Relaxed structures: amorphous SiO2/HfO2 with an oxide layer of 75% Be and 25% Al

Each slab has the added oxide between SiO2 below and HfO2 above. Learned potentials melted, quenched and relaxed it. DFT then relaxed only its middle, for up to 12 steps.

A slab (Al2Be6Hf24O105Si24), relaxed in r2SCAN:
161
Lattice="10.5 0 0 0 10.5 0 0 0 28" pbc="T T F"
O 4.412 6.795 5.428
O 7.144 5.593 5.529
O 6.762 8.245 5.567
O 9.366 8.758 5.576
O 7.743 0.365 5.761
O 1.712 7.989 5.758
Si 6.051 6.814 5.942
O 9.973 4.476 6.01
O 1.966 5.513 5.963
Si 2.872 6.86 6.148
Si 7.913 9.271 6.156
O 7.751 3.126 6.306
Si 8.308 4.665 6.332
O 5.55 1.588 6.437
Si 0.274 8.526 6.395
Si 7.18 1.645 6.636
Si 0.908 4.649 6.869
O 0.64 10.018 6.887
O 3.124 0.401 6.988
O 1.903 3.441 7.392
Si 4.538 0.977 7.555
O 5.881 6.712 7.554
O 10.245 7.582 7.595
O 8.402 5.485 7.729
O 3.268 7.054 7.726
O 7.734 9.245 7.805
Si 1.796 0.036 7.858
O 4.245 4.676 7.93
O 7.498 1.3 8.214
O 0.429 5.288 8.302
Si 4.544 6.226 8.312
Si 3.195 3.532 8.404
Si 9.655 6.299 8.38
O 5.365 10.351 8.405
O 4.045 2.17 8.513
O 1.057 1.199 8.752
Si 6.973 10.341 8.763
O 2.264 9.379 8.903
O 2.616 3.952 9.914
O 4.683 6.231 9.893
O 9.322 6.76 9.875
O 9.661 10.402 10.049
Si 0.463 0.835 10.195
O 7.125 9.965 10.291
Si 2.61 9.51 10.538
O 0.092 2.245 10.827
Be 5.776 5.934 10.836
O 6.899 6.883 11.029
O 1.579 0.147 11.111
O 4.048 9.948 11.089
Si 8.503 10.081 11.14
Si 8.432 7.16 11.151
O 2.089 8.106 11.172
Si 2.261 4.415 11.399
O 8.808 8.597 11.748
O 8.597 3.55 11.833
O 0.597 4.507 11.778
O 6.209 4.521 11.77
Si 10.133 3.107 12.046
O 2.821 5.808 11.975
Be 4.782 0.169 12.185
O 8.271 0.738 12.177
O 8.856 5.995 12.295
Be 5.42 3.243 12.422
O 2.866 3.28 12.408
O 5.287 1.695 12.463
Si 7.718 4.734 12.464
Si 2.259 7.255 12.514
Be 10.439 5.639 12.783
O 0.794 6.884 13.193
O 10.385 2.626 13.538
Be 8.636 0.618 13.609
O 3.084 7.99 13.651
O 5.016 10.047 13.722
O 10.025 0.021 13.839
Si 3.285 3.355 13.978
O 4.951 3.632 13.95
O 7.522 4.647 14.054
O 5.546 6.958 14.131
O 10.337 5.108 14.297
Al 4.596 8.429 14.369
Hf 5.444 1.385 14.523
O 7.446 0.942 14.624
O 3.174 1.92 14.721
O 2.608 4.528 14.791
Al 10.271 3.467 15.043
Si 0.274 6.61 14.997
O 10.25 8.163 15.042
Hf 6.071 5.462 15.124
Si 10.496 9.745 15.098
O 1.725 6.658 15.817
O 1.528 9.973 15.754
O 6.351 2.682 16.225
O 9.134 2.71 16.185
O 4.358 8.509 16.191
O 1.037 3.186 16.326
O 9.89 6.138 16.345
O 9.57 10.323 16.332
O 4.588 0.843 16.401
Hf 7.794 1.203 16.633
O 4.625 4.946 16.561
Hf 2.512 1.21 16.717
O 6.728 6.7 16.651
Hf 2.459 4.832 16.776
Hf 2.429 8.307 16.9
O 6.981 9.746 16.869
Be 7.244 8.186 17.33
O 3.302 2.978 17.562
Hf 5.266 3.024 17.863
O 3.201 6.631 17.86
O 3.113 10.032 17.869
Hf 5.163 9.993 17.858
Hf 10.184 2.894 18.007
Hf 5.189 6.4 18.026
O 8.646 8.059 18.143
Hf 9.624 6.122 18.214
Hf 9.77 9.713 18.22
O 1.111 1.288 18.338
O 0.877 8.379 18.338
O 8.942 1.17 18.358
O 8.845 4.399 18.382
O 0.981 4.794 18.407
O 6.152 1.246 18.482
O 6.078 4.693 18.616
O 6.031 8.196 18.557
O 5.067 2.96 20.191
O 10.321 2.958 20.166
O 5.066 6.459 20.189
O 10.32 6.457 20.166
O 5.066 9.958 20.19
O 10.319 9.957 20.166
O 2.349 2.951 20.376
O 7.594 2.961 20.374
O 2.348 6.453 20.373
O 7.593 6.458 20.375
O 2.349 9.954 20.376
O 7.591 9.959 20.377
Hf 1.234 1.203 20.654
Hf 6.479 1.21 20.672
Hf 1.234 4.703 20.652
Hf 6.479 4.708 20.672
Hf 1.234 8.204 20.652
Hf 6.479 8.207 20.672
Hf 3.814 2.952 21.773
Hf 9.071 2.958 21.754
Hf 3.813 6.453 21.771
Hf 9.071 6.457 21.754
Hf 3.814 9.953 21.773
Hf 9.07 9.957 21.754
O 5.109 1.206 22.146
O 10.362 1.208 22.122
O 5.11 4.706 22.148
O 10.365 4.705 22.122
O 5.11 8.204 22.147
O 10.363 8.208 22.121
O 2.666 1.202 22.194
O 7.923 1.211 22.189
O 2.666 4.703 22.189
O 7.925 4.71 22.19
O 2.666 8.202 22.19
O 7.924 8.207 22.188

A slab (Al2Be6Hf24O105Si24), relaxed in r2SCAN:
161
Lattice="10.5 0 0 0 10.5 0 0 0 28" pbc="T T F"
O 4.008 6.889 5.386
O 0.987 2.714 5.524
O 1.86 5.415 5.513
O 1.375 8.033 5.57
O 0.278 0.039 5.717
O 5.607 4.732 5.757
O 6.736 7.254 5.771
O 9.162 8.438 5.924
Si 2.464 6.873 5.983
O 5.872 1.86 6.107
Si 0.933 4.253 6.146
Si 5.41 6.345 6.081
Si 0.179 8.973 6.223
O 9.908 4.815 6.251
Si 1.073 1.298 6.376
O 6.916 9.828 6.37
O 2.594 0.757 6.597
Si 6.163 3.413 6.574
O 7.766 3.491 6.592
Si 7.649 8.38 6.562
Si 6.219 0.589 7.104
Si 8.824 4.387 7.392
O 2.664 7.051 7.603
O 1.383 4.031 7.675
O 5.21 6.527 7.679
O 4.829 0.07 7.8
O 0.377 8.959 7.822
O 0.527 1.597 7.906
Si 3.307 0.58 8.052
O 5.564 3.476 8.075
O 8.032 5.595 8.072
O 7.292 1.156 8.217
O 7.77 8.082 8.172
Si 3.836 6.4 8.53
O 9.531 3.603 8.632
O 3.392 2.081 8.675
Si 0.557 3.048 8.654
O 3.46 4.846 8.653
Si 4.21 3.451 8.938
O 2.446 10.055 9.014
Si 8.31 6.815 9.112
Si 1.003 9.424 9.22
O 9.784 6.372 9.711
Si 7.249 0.931 9.855
O 3.682 7.122 9.948
O 0.04 10.453 9.977
O 1.269 2.924 10.05
O 1.215 8.198 10.193
O 8.629 1.622 10.4
O 4.379 3.615 10.529
O 7.256 9.932 10.544
O 5.981 1.609 10.573
O 7.539 7.099 10.577
Si 2.418 7.422 10.955
Si 9.838 0.822 11.086
Si 10.471 5.901 11.145
Be 6.664 8.578 11.126
O 1.571 6.055 11.242
Si 0.984 3.221 11.611
O 10.304 4.341 11.578
O 5.385 8.044 11.791
O 4.375 0.011 11.991
O 0.279 1.789 12.044
Si 5.41 1.199 12.082
Si 3.988 3.773 12.091
Be 4.192 9.026 12.075
Si 8.094 7.109 12.234
O 2.911 8.202 12.231
O 2.376 3.493 12.324
O 9.643 6.736 12.275
Be 7.765 10.122 12.306
O 9.321 10.433 12.344
O 4.362 5.26 12.555
O 7.678 8.6 12.558
O 4.814 2.54 12.775
Al 5.319 6.663 12.9
O 6.76 0.74 12.965
O 7.117 6.169 13.109
Be 9.929 0.861 13.436
O 8.78 1.954 13.927
Be 7.283 1.628 14.214
O 4.935 7.083 14.546
O 0.34 0.966 14.69
O 0.105 3.746 14.7
O 6.273 4.366 14.741
Be 7.112 5.598 14.699
Si 9.949 2.343 15
O 3.162 4.315 15.107
Al 3.827 5.918 15.224
O 6.659 1.787 15.594
O 7.559 6.302 16.005
Hf 1.435 4.38 16.087
O 2.386 6.433 16.187
Hf 5.713 3.701 16.446
O 9.499 2.034 16.499
O 7.161 9.321 16.509
O 10.361 5.849 16.608
O 1.931 9.349 16.567
O 4.671 9.27 16.572
O 4.467 2.106 16.717
O 1.618 2.373 16.654
O 4.884 5.719 16.696
O 9.943 9.261 16.651
Hf 6.058 7.61 16.78
Hf 5.847 0.426 16.894
Hf 0.727 0.49 16.89
Hf 0.802 7.666 17.015
O 7.368 3.938 17.588
Hf 8.726 5.781 17.857
O 2.143 4.344 18.029
Hf 3.108 2.423 18.145
Hf 3.328 9.339 18.115
Hf 8.523 9.315 18.066
O 7.379 0.692 18.202
Hf 8.56 2.394 18.205
Hf 3.449 5.879 18.203
O 7.442 7.467 18.246
O 2.167 0.58 18.352
O 9.939 0.571 18.55
O 9.914 7.53 18.541
O 2.161 7.563 18.479
O 4.742 7.582 18.516
O 4.698 0.435 18.613
O 4.609 4.017 18.566
O 9.725 4.061 18.595
O 3.503 2.298 20.238
O 8.754 2.301 20.227
O 3.503 5.797 20.239
O 8.757 5.803 20.224
O 3.499 9.305 20.239
O 8.753 9.312 20.224
O 0.785 2.302 20.43
O 6.031 2.299 20.432
O 0.786 5.799 20.426
O 6.031 5.802 20.425
O 0.783 9.304 20.431
O 6.029 9.302 20.426
Hf 4.915 0.551 20.722
Hf 10.169 0.554 20.712
Hf 4.918 4.05 20.719
Hf 10.171 4.05 20.709
Hf 4.917 7.551 20.719
Hf 10.172 7.551 20.708
Hf 2.255 2.299 21.824
Hf 7.509 2.3 21.815
Hf 2.254 5.797 21.822
Hf 7.508 5.802 21.809
Hf 2.253 9.301 21.825
Hf 7.506 9.302 21.811
O 3.551 0.55 22.2
O 6.361 0.549 22.244
O 1.107 0.552 22.246
O 8.802 0.554 22.187
O 3.551 4.046 22.195
O 1.107 4.051 22.246
O 6.362 4.054 22.24
O 8.802 4.053 22.18
O 1.11 7.548 22.24
O 3.552 7.549 22.195
O 6.363 7.553 22.239
O 8.804 7.554 22.177

A slab (Al2Be6Hf24O105Si24), relaxed in r2SCAN:
161
Lattice="10.5 0 0 0 10.5 0 0 0 28" pbc="T T F"
O 7.545 0.778 5.299
O 10.329 0.141 5.415
O 1.851 8.677 5.527
O 4.796 1.503 5.643
O 2.401 5.958 5.745
O 2.276 0.732 5.793
O 6.737 3.185 5.811
Si 8.825 0.057 6.028
O 4.416 7.71 6.028
O 8.548 8.969 6.023
Si 6.364 1.635 6.056
Si 1.202 10.078 6.121
O 6.147 5.694 6.223
Si 2.773 7.508 6.181
O 2.776 3.269 6.303
Si 3.366 1.736 6.41
Si 2.027 4.667 6.713
O 0.393 4.509 6.759
Si 6.69 4.343 6.924
O 9.346 6.672 6.964
Si 5.548 6.995 6.985
Si 8.456 7.984 7.289
O 8.212 4.478 7.466
O 6.854 7.806 7.497
O 8.913 0.657 7.56
O 6.475 1.238 7.639
Si 9.656 5.201 7.575
O 0.888 9.844 7.711
O 2.497 7.604 7.78
O 3.584 1.217 7.926
O 5.593 3.934 8.066
O 2.55 5.073 8.201
O 4.798 6.534 8.345
Si 7.773 1.135 8.622
O 9.142 8.653 8.593
Si 3.217 6.475 8.691
Si 0.05 9.358 9.013
O 10.115 5.268 9.122
O 8.247 2.522 9.244
Si 3.776 1.12 9.533
Si 5.374 3.74 9.674
O 7.561 0.146 9.892
O 10.4 0.204 9.875
O 4.855 2.243 9.972
O 0.971 8.429 9.973
O 2.308 1.313 10.188
O 4.093 4.627 10.165
O 4.354 10.265 10.211
Be 7.932 3.541 10.263
O 2.638 6.59 10.297
O 6.637 4.209 10.502
Si 10.479 4.99 10.636
O 1.437 4.293 10.765
Si 0.981 0.796 10.94
Si 2.859 4.991 11.08
Si 1.346 7.45 11.164
O 9.239 4.09 11.281
O 0.1 6.424 11.341
Si 7.746 0.234 11.515
O 0.268 2.124 11.473
Si 4.737 10.082 11.81
O 8.172 1.799 12.002
O 4.46 8.532 12.13
O 8.856 9.771 12.15
O 6.284 10.45 12.104
Si 9.497 2.696 12.191
O 1.121 10.284 12.174
O 3.112 5.343 12.566
O 1.89 7.716 12.629
O 3.888 0.687 12.685
Al 10.273 9.8 13.16
Hf 3.903 7.123 13.424
O 2.165 2.658 13.588
O 9.857 3.012 13.738
Si 3.365 1.627 13.896
O 5.005 5.52 14.169
O 0.667 5.766 14.203
Be 1.147 7.292 14.207
O 4.612 2.7 14.349
O 0.014 8.493 14.386
O 9.938 0.426 14.547
Be 9.222 1.78 14.593
Hf 1.07 4.004 14.664
O 5.024 8.116 14.802
Si 4.463 4.26 14.962
O 2.637 7.314 15.062
O 2.975 0.722 15.181
O 7.991 2.17 15.252
O 5.767 0.248 15.359
Be 5.129 9.456 15.493
O 2.939 4.462 15.56
Al 9.977 9.572 15.709
Hf 6.249 1.994 15.891
Be 3.952 7.722 15.885
O 5.43 4.014 16.254
O 0.527 4.203 16.67
O 4.11 9.157 16.778
O 7.896 6.961 16.922
O 0.852 9.615 16.863
O 8.676 9.777 16.889
Hf 2.564 0.111 17.028
O 8.006 4.415 16.987
O 4.365 6.56 16.982
O 0.731 6.834 17.023
Hf 2.432 5.756 17.23
Hf 6.306 5.617 17.334
Hf 9.518 5.777 17.402
O 2.045 1.828 17.726
O 6.648 1.821 17.801
Be 9.308 0.323 17.978
O 9.581 1.841 18.201
Hf 0.803 3.096 18.491
Hf 7.87 3.098 18.54
Hf 7.835 8.468 18.456
Hf 4.492 8.239 18.606
Hf 0.836 8.305 18.567
O 6.174 7.139 18.709
O 2.604 7.241 18.662
O 2.279 4.53 18.763
O 9.557 7.233 18.827
O 6.343 4.503 18.948
O 6.136 9.588 18.929
O 2.616 9.74 18.919
O 9.664 4.46 18.971
O 9.658 9.773 19.051
O 0.875 3.282 20.633
O 4.376 3.282 20.63
O 7.878 3.284 20.628
O 0.868 8.534 20.625
O 4.377 8.532 20.625
O 7.887 8.534 20.625
O 0.875 0.561 20.82
O 4.376 0.557 20.821
O 7.878 0.56 20.817
O 0.873 5.808 20.821
O 4.375 5.807 20.822
O 7.875 5.81 20.817
Hf 2.622 4.693 21.115
Hf 6.126 4.694 21.112
Hf 9.623 4.691 21.113
Hf 2.623 9.947 21.108
Hf 6.129 9.945 21.107
Hf 9.626 9.942 21.11
Hf 0.875 2.027 22.215
Hf 4.376 2.029 22.212
Hf 7.878 2.027 22.21
Hf 0.872 7.281 22.209
Hf 4.375 7.28 22.209
Hf 7.877 7.28 22.208
O 2.625 0.881 22.636
O 6.127 0.88 22.635
O 9.626 0.876 22.638
O 2.626 3.322 22.588
O 6.127 3.322 22.583
O 9.621 3.319 22.586
O 2.624 6.133 22.637
O 6.126 6.132 22.635
O 9.623 6.128 22.637
O 2.622 8.573 22.576
O 6.128 8.572 22.577
O 9.626 8.571 22.588

A slab (Al2Be6Hf24O105Si24), relaxed in r2SCAN:
161
Lattice="10.5 0 0 0 10.5 0 0 0 28" pbc="T T F"
O 3.939 5.173 5.382
O 6.318 6.711 5.359
O 8.316 8.392 5.538
O 1.421 1.264 5.613
O 9.181 1.003 5.679
O 1.202 4.577 5.677
O 3.978 0.631 5.814
O 5.67 9.144 5.846
O 0.269 9.429 5.814
O 8.992 4.563 5.876
O 10.44 6.802 5.885
O 6.534 1.057 6.038
Si 5.37 5.598 6.051
Si 6.825 8.054 6.12
Si 0.126 0.5 6.197
O 6.305 4.277 6.207
Si 9.786 8.22 6.244
Si 2.709 4.539 6.27
Si 10.389 5.257 6.358
Si 5.329 0.082 6.488
Si 2.78 1.459 6.482
O 3.137 3.019 6.567
Si 7.97 1.132 6.761
Si 7.769 4.099 6.865
O 8.038 2.604 7.396
O 4.993 6.322 7.451
O 2.613 5.385 7.654
O 7.034 8.044 7.749
O 0.086 0.824 7.809
O 9.595 8.329 7.859
O 8.042 10.459 7.872
O 2.591 0.856 7.983
O 10.423 5.112 7.993
O 5.168 0.045 8.111
O 7.86 4.992 8.215
Si 8.206 8.943 8.438
Si 3.793 6.082 8.495
Si 1.27 0.757 8.91
Si 9.235 4.966 9.085
O 3.295 7.499 9.188
O 1.241 9.727 9.452
Si 4.817 0.458 9.6
O 4.382 5.195 9.727
O 9.181 6.341 9.922
O 8.267 8.853 10.03
O 1.28 1.818 10.1
O 4.812 1.835 10.216
O 9.238 3.723 10.162
O 4.605 9.562 10.352
Si 3.745 8.218 10.587
Si 9.006 7.635 10.836
Si 0.984 9.26 10.967
O 6.653 5.514 11.236
Si 5.026 5.566 11.177
O 0.02 8.034 11.232
O 4.573 7.149 11.442
O 2.48 8.809 11.506
O 0.377 0.035 11.748
Si 1.04 1.561 11.707
Si 9.146 3.478 11.809
O 0.043 2.72 12.203
O 8.149 7.408 12.169
O 4.524 4.718 12.422
O 8.989 4.98 12.405
O 7.954 2.626 12.549
Si 7.649 5.895 12.487
O 2.352 1.302 12.586
Hf 2.529 10.144 13.726
O 6.856 5.797 13.896
O 4.465 9.748 14.136
Si 7.686 2.597 14.207
O 2.018 8.155 14.16
Hf 4.853 4.991 14.349
Be 3.005 7.02 14.264
O 2.759 5.549 14.383
O 6.098 3.063 14.515
O 0.523 10.136 14.467
O 4.524 7.203 14.562
O 8.798 3.567 14.836
O 9.233 6.91 14.819
O 7.864 1.101 14.863
Hf 0.158 8.157 15.147
Si 5.194 8.622 15.055
O 6.768 8.376 15.267
O 2.463 0.74 15.43
Be 0.878 0.745 15.454
Be 4.976 2.595 15.515
O 3.783 3.576 15.491
Be 9.676 4.386 15.754
Al 2.412 4.707 15.871
Hf 7.54 6.534 15.851
O 0.691 4.477 16.226
O 5.871 5.343 16.184
O 10.451 1.433 16.441
Hf 8.577 0.483 16.594
O 4.7 9.037 16.615
O 9.655 9.184 16.615
O 5.073 1.61 16.687
O 0.937 7.19 16.702
O 8.801 5.127 16.893
Hf 3.451 0.259 17.145
O 3.279 5.755 17.097
O 8.05 2.21 17.513
O 2.251 9.171 17.64
Be 8.211 3.862 17.838
O 6.735 7.109 17.798
Al 2.746 7.354 17.768
O 7.076 10.406 17.927
O 2.3 1.615 18.065
Hf 5.251 5.427 18.092
Hf 0.299 5.539 18.222
Hf 0.325 2.135 18.325
Hf 0.285 8.718 18.347
Hf 5.89 8.834 18.343
Hf 6.149 1.965 18.354
O 6.709 3.969 18.375
Be 2.831 3.044 18.503
O 1.567 3.865 18.591
O 4.271 3.556 18.739
O 4.619 0.166 18.822
O 9.946 0.223 18.756
O 9.561 3.76 18.797
O 9.556 7.186 18.796
O 4.327 7.332 18.758
O 1.565 7.039 18.994
O 0.342 1.948 20.442
O 5.592 1.949 20.444
O 0.342 5.458 20.44
O 5.593 5.454 20.444
O 0.344 8.955 20.441
O 5.593 8.955 20.443
O 3.065 1.958 20.637
O 8.314 1.959 20.637
O 3.065 5.458 20.638
O 8.314 5.458 20.636
O 3.065 8.957 20.637
O 8.316 8.956 20.637
Hf 4.181 0.208 20.927
Hf 9.431 0.208 20.925
Hf 4.179 3.708 20.93
Hf 9.428 3.709 20.927
Hf 4.18 7.209 20.927
Hf 9.431 7.208 20.925
Hf 1.594 1.955 22.026
Hf 6.845 1.955 22.028
Hf 1.594 5.457 22.026
Hf 6.845 5.457 22.028
Hf 1.594 8.956 22.026
Hf 6.846 8.956 22.027
O 0.301 0.207 22.398
O 5.552 0.208 22.399
O 0.302 3.709 22.396
O 5.552 3.707 22.401
O 0.301 7.209 22.398
O 5.552 7.211 22.4
O 2.742 0.207 22.45
O 7.993 0.206 22.45
O 2.742 3.707 22.454
O 7.993 3.709 22.453
O 2.742 7.207 22.451
O 7.994 7.205 22.452

A slab (Al2Be6Hf24O105Si24), relaxed in r2SCAN:
161
Lattice="10.5 0 0 0 10.5 0 0 0 28" pbc="T T F"
O 1.486 5.811 5.283
O 2.027 2.975 5.539
O 1.448 0.438 5.577
O 0.643 8.482 5.64
O 9.312 0.175 5.958
O 3.98 1.221 5.955
O 10.128 4.132 6.036
Si 1.259 4.335 5.997
O 6.756 0.891 6.12
Si 1.515 7.2 6.192
O 5.111 9.277 6.201
Si 0.287 9.986 6.199
Si 2.407 1.551 6.273
O 3.102 7.544 6.406
Si 5.26 0.381 6.525
Si 8.188 0.898 6.932
Si 4.492 8.036 7.084
O 7.865 5.227 7.213
O 8.543 2.497 7.259
Si 9.067 4.085 7.292
O 5.612 6.841 7.28
O 1.867 4.511 7.5
O 0.76 6.857 7.599
O 0.387 9.993 7.822
O 2.063 1.444 7.903
O 5.217 0.581 8.126
Si 6.961 6.324 8.078
O 8.077 10.421 8.277
Si 0.943 5.465 8.42
O 10.018 4.666 8.543
O 7.754 7.709 8.511
O 4.125 8.691 8.541
Si 0.948 0.635 8.824
Si 7.706 9.169 9.192
Si 4.861 9.972 9.234
O 10.32 1.717 9.384
O 6.677 5.523 9.463
O 1.798 5.377 9.824
O 6.251 9.397 9.87
O 8.321 3.492 10.021
O 8.917 9.02 10.233
O 1.308 10.295 10.18
O 4.069 0.388 10.306
O 9.025 6.155 10.434
Si 7.833 4.987 10.471
Si 9.511 2.503 10.564
O 2.953 2.919 10.66
Si 2.739 4.554 10.925
Si 9.281 7.659 11.036
Si 4.05 1.788 11.194
O 4.163 5.161 11.307
O 5.492 2.428 11.396
O 0.002 3.462 11.385
O 0.328 8.003 11.41
Si 1.123 9.441 11.555
O 8.857 1.501 11.662
O 7.22 4.79 11.99
O 2.604 9.135 12.129
O 8.122 7.657 12.179
O 1.91 4.77 12.352
Be 6.183 3.26 12.461
O 3.478 1.163 12.626
Si 0.377 4.395 12.639
Be 4.547 5.143 12.765
O 7.371 10.175 12.826
O 0.457 10.27 12.8
O 9.802 5.553 12.931
Be 7.283 8.712 12.944
Si 8.092 1.052 13.001
Si 3.432 10.126 13.136
O 4.804 9.347 13.331
O 7.143 2.304 13.543
Hf 8.003 6.016 13.535
O 5.321 4.03 13.624
O 4.134 6.312 13.717
O 0.3 3.502 13.983
O 6.634 7.672 14.043
Al 4.91 7.838 14.114
O 9.122 0.824 14.351
O 2.72 10.181 14.641
Hf 0.702 0.051 14.731
O 8.915 7.464 14.676
O 1.265 6.167 14.813
Hf 6.291 3.229 15.236
O 7.547 4.905 15.221
Al 0.001 7.224 15.325
Hf 3.076 5.807 15.391
Be 7.57 8.106 15.429
Si 0.725 3.399 15.504
O 1.246 1.852 15.565
O 0.839 8.751 15.633
O 4.243 7.814 15.744
Si 8.457 0.393 15.84
O 7.607 9.595 15.767
O 2.178 3.994 16.115
O 4.706 2.491 16.205
O 7.639 1.698 16.324
O 10.05 3.831 16.538
O 9.887 0.278 16.649
O 4.74 5.173 16.617
O 6.9 7.294 16.687
O 9.732 6.711 16.849
Hf 2.766 8.911 16.787
Hf 2.907 2.128 17.041
O 2.536 6.832 17.101
Hf 7.897 5.633 17.211
O 2.274 0.275 17.295
O 6.998 3.659 17.47
Be 7.977 2.449 17.646
Hf 5.109 7.087 17.708
O 4.141 8.744 18.249
Be 2.477 5.931 18.316
Hf 0.347 0.176 18.449
O 1.174 2.221 18.394
Hf 5.188 4.075 18.386
O 1.341 8.848 18.376
Hf 0.039 3.841 18.535
Hf 10.463 7.408 18.543
O 6.392 5.787 18.623
O 9.008 2.293 18.778
O 3.866 2.552 18.751
O 1.122 5.553 18.769
O 9.074 5.507 18.9
O 3.833 5.612 18.915
O 9.398 9.145 18.896
O 10.337 0.393 20.544
O 10.339 3.89 20.547
O 10.342 7.387 20.548
O 5.09 0.384 20.556
O 5.094 3.886 20.553
O 5.095 7.378 20.559
O 2.564 0.379 20.74
O 7.81 0.394 20.748
O 2.564 3.878 20.742
O 2.568 7.377 20.747
O 7.812 3.896 20.753
O 7.812 7.39 20.751
Hf 3.68 2.13 21.033
Hf 8.926 2.143 21.032
Hf 3.682 5.627 21.037
Hf 8.928 5.642 21.037
Hf 3.68 9.13 21.038
Hf 8.925 9.143 21.031
Hf 1.09 0.381 22.128
Hf 6.342 0.388 22.141
Hf 1.091 3.879 22.131
Hf 6.341 3.889 22.143
Hf 1.093 7.379 22.132
Hf 6.343 7.386 22.146
O 5.047 2.138 22.51
O 10.298 2.139 22.504
O 5.044 5.63 22.518
O 10.296 5.637 22.51
O 5.044 9.136 22.517
O 10.295 9.142 22.502
O 2.24 2.127 22.555
O 7.49 2.14 22.563
O 2.237 5.626 22.555
O 7.49 5.642 22.569
O 2.235 9.129 22.555
O 7.487 9.14 22.56

A slab (Al2Be6Hf24O105Si24), relaxed in r2SCAN:
161
Lattice="10.5 0 0 0 10.5 0 0 0 28" pbc="T T F"
O 3.78 10.468 5.328
O 1.109 0.936 5.407
O 9.047 0.356 5.618
O 6.567 9.819 5.587
O 8.426 7.992 5.745
Si 2.573 0.771 6.088
Si 8.095 9.594 6.119
Si 10.237 1.318 6.242
O 6.473 6.124 6.244
O 10.096 2.97 6.252
Si 5.128 10.182 6.253
O 3.135 2.263 6.426
O 8.878 5.301 6.491
Si 7.968 6.648 6.601
O 5.051 3.951 6.772
O 5.435 1.147 6.934
O 4.681 8.892 7.138
Si 4.541 2.48 7.223
Si 9.962 4.317 7.215
Si 5.628 5.337 7.395
O 0.673 5.413 7.494
O 2.347 10.496 7.524
O 8.275 9.634 7.732
O 10.433 0.871 7.797
O 2.32 7.533 7.913
O 4.578 6.407 8.002
O 7.896 7.128 8.17
Si 3.906 7.888 8.151
Si 0.96 6.769 8.388
O 10.276 7.886 8.376
Si 1.273 0.52 8.628
O 6.603 4.826 8.593
O 9.624 3.639 8.661
Si 8.754 8.41 8.684
O 4.354 2.448 8.829
O 1.831 1.903 9.3
O 4.133 8.389 9.651
O 1.306 9.925 9.812
Si 3.174 2.57 9.944
O 1.346 6.289 9.873
Si 6.82 5.399 10.123
O 8.514 8.84 10.171
Si 9.376 3.918 10.282
O 2.913 4.16 10.286
O 6.272 6.919 10.342
O 8.43 5.255 10.366
O 0.38 4.07 10.81
Si 1.648 5.016 10.778
Si 4.974 7.738 10.866
O 7.235 0.441 11.217
O 3.546 1.857 11.339
O 6.01 4.568 11.261
Si 0.765 9.67 11.308
Si 8.56 9.994 11.266
O 9.97 0.182 11.382
O 8.807 2.913 11.439
O 0.365 8.136 11.514
O 5.461 9.049 11.669
O 4.018 6.895 11.829
O 1.619 5.667 12.323
Si 6.499 10.01 12.338
Be 1.106 7.172 12.377
O 7.997 9.176 12.619
O 1.6 10.085 12.656
Si 3.716 2.271 12.935
Si 6.016 4.25 12.864
O 5.242 2.855 13.061
Si 8.801 3.153 13.113
O 2.596 3.35 13.351
O 7.557 4.221 13.353
O 10.203 3.825 13.636
O 1.693 7.768 13.685
O 6.195 0.052 13.783
Al 1.339 4.457 13.757
O 5.173 5.311 13.819
Hf 3.608 6.819 13.776
O 3.692 0.989 13.854
O 8.339 1.818 13.903
Be 8.612 8.628 14.029
O 4.223 8.767 14.011
Si 1.06 9.253 14.013
Be 3.36 10.082 14.029
O 10.02 9.124 14.27
Be 7.348 0.888 14.566
O 7.593 7.888 14.902
O 2.151 5.61 14.961
O 2.049 9.932 15.112
Hf 5.891 8.94 15.34
Be 5.246 5.342 15.455
O 4.533 6.851 15.626
O 7.159 0.082 15.889
O 6.34 4.644 16.281
O 9.095 5.382 16.328
O 4.359 9.443 16.669
O 1.373 1.92 16.778
O 3.941 4.766 16.818
Hf 2.669 6.468 16.858
Hf 2.641 0.12 16.995
O 3.926 1.72 17.036
Hf 8.289 7.041 17.034
O 9.144 9.015 17
O 8.817 1.819 17.137
Hf 8.136 3.902 17.191
O 6.503 8.079 17.191
O 1.694 8.163 17.339
Al 8.141 0.074 17.395
Hf 2.607 3.363 17.531
O 1.47 5.224 17.808
Hf 5.449 4.978 18.254
O 7.297 5.728 18.265
O 1.255 0.028 18.419
Hf 0.008 1.745 18.37
O 6.564 3.162 18.375
Hf 0.064 8.796 18.404
Hf 5.173 8.799 18.426
O 6.575 10.494 18.41
Hf 5.346 1.594 18.489
O 4.209 6.886 18.6
O 9.499 3.687 18.786
O 9.456 7.131 18.775
O 9.284 0.022 18.916
O 3.956 10.436 18.931
O 4.097 3.402 18.959
Be 0.477 4.534 19.009
O 1.378 3.178 19.067
O 0.019 1.67 20.537
O 5.272 1.67 20.542
O 0.022 5.166 20.535
O 5.271 5.171 20.543
O 0.021 8.667 20.536
O 5.275 8.667 20.541
O 2.747 1.672 20.739
O 7.992 1.671 20.73
O 2.745 5.173 20.737
O 7.995 5.173 20.73
O 2.744 8.674 20.738
O 7.996 8.671 20.731
Hf 3.861 3.424 21.027
Hf 9.109 3.422 21.016
Hf 3.858 6.924 21.029
Hf 9.111 6.922 21.017
Hf 3.86 10.423 21.03
Hf 9.11 10.423 21.018
Hf 1.273 1.671 22.123
Hf 6.526 1.669 22.124
Hf 1.272 5.17 22.123
Hf 6.528 5.172 22.124
Hf 1.271 8.671 22.124
Hf 6.528 8.668 22.124
O 5.233 3.424 22.5
O 7.674 3.422 22.543
O 10.479 3.422 22.491
O 5.232 6.926 22.499
O 7.676 6.92 22.547
O 10.479 6.922 22.492
O 5.234 10.421 22.499
O 7.675 10.42 22.546
O 10.48 10.421 22.492
O 2.421 3.422 22.551
O 2.419 6.922 22.552
O 2.42 10.422 22.554
